Relaxed structures from a DFT study of the aqueous cleavage of the Si-Si bond of Si(SiH3)2(OH)-SiH3 (a cluster model of silicon) by HF; 2 further explicit waters

They can include metastable forms and fragments. Learned potentials proposed many of the starting structures.

The reactants' complex (1 F, 15 H, 3 O and 4 Si atoms, singlet), relaxed in B3LYP-D4 in a continuum of water:
23
pbc="F F F"
O 0.472 -0.844 -0.714
Si -0.079 -0.532 0.844
Si -1.82 -2.007 1.422
Si 1.758 -0.821 2.276
Si -0.853 1.688 0.976
F 0.526 1.764 -3.452
O 2.158 0.951 -1.855
O -1.208 -0.291 -2.718
H -0.195 -0.713 -1.447
H -1.362 -3.422 1.373
H -2.967 -1.855 0.486
H -2.291 -1.706 2.8
H 2.281 -2.212 2.201
H 1.331 -0.545 3.673
H 2.855 0.117 1.917
H -1.989 1.906 0.04
H -1.316 1.991 2.357
H 0.232 2.642 0.619
H 1.233 1.465 -2.783
H 2.392 1.627 -1.198
H 1.646 0.26 -1.358
H -2.058 0.042 -2.39
H -0.744 0.497 -3.07

The products' complex (1 F, 15 H, 3 O and 4 Si atoms, singlet), relaxed in B3LYP-D4 in a continuum of water:
23
pbc="F F F"
O -0.138 -0.643 -1.549
Si 1.42 -0.354 -1.145
Si 1.676 1.657 0.062
Si 2.323 -2.288 -0.15
Si -1.685 -1.728 1.196
F 2.269 -0.13 -2.538
O -1.831 1.378 -1.551
O -2.191 2.082 1.075
H -2.699 -1.176 0.268
H 0.91 1.594 1.334
H 3.113 1.871 0.38
H 1.185 2.809 -0.741
H 1.905 -2.364 1.273
H 1.853 -3.508 -0.859
H 3.807 -2.234 -0.209
H -2.364 -2.187 2.436
H -0.695 -0.684 1.55
H -0.998 -2.883 0.57
H -0.785 0.124 -1.579
H -1.46 2.144 -2.016
H -1.954 1.678 -0.616
H -1.421 1.8 1.594
H -2.239 3.041 1.214

An intermediate (1 F, 15 H, 3 O and 4 Si atoms, singlet), relaxed in B3LYP-D4 in a continuum of water:
23
pbc="F F F"
O -0.72 0.321 -1.244
Si 0.607 -0.003 -0.156
Si 1.753 2.107 -0.732
Si 2.441 -1.31 -0.856
Si 0.397 0.613 2.109
F -0.3 -1.553 0.175
O -2.774 -1.787 1.065
O -3.127 -0.223 -0.866
H -0.665 1.155 -1.733
H 3.023 2.24 0.048
H 0.992 3.37 -0.449
H 2.169 2.247 -2.167
H 2.269 -1.641 -2.302
H 3.73 -0.57 -0.741
H 2.611 -2.606 -0.138
H 0.221 -0.516 3.067
H 1.572 1.406 2.569
H -0.799 1.494 2.262
H -1.799 -1.798 0.9
H -2.892 -1.362 1.93
H -3.107 -0.875 -0.045
H -2.11 0 -1.066
H -3.49 -0.707 -1.63

An intermediate (1 F, 15 H, 3 O and 4 Si atoms, singlet), relaxed in B3LYP-D4 in a continuum of water:
23
pbc="F F F"
O 0.516 0.184 -1.043
Si -0.009 0.403 0.671
Si -1.943 1.664 1.154
Si 1.351 -0.354 2.445
Si -1.252 -1.699 0.544
F 0.957 1.867 0.534
O -0.029 -1.72 -2.698
O 1.991 1.773 -2.447
H 0.268 -0.59 -1.65
H -2.57 2.092 -0.132
H -1.702 2.903 1.947
H -2.965 0.859 1.881
H 0.684 -1.408 3.26
H 1.803 0.715 3.38
H 2.584 -0.971 1.871
H -1.897 -1.921 1.875
H -0.448 -2.938 0.287
H -2.374 -1.758 -0.449
H 1.106 0.851 -1.538
H 0.271 -2.605 -2.434
H 2.916 1.778 -2.151
H 1.708 2.701 -2.387
H -0.968 -1.827 -2.92
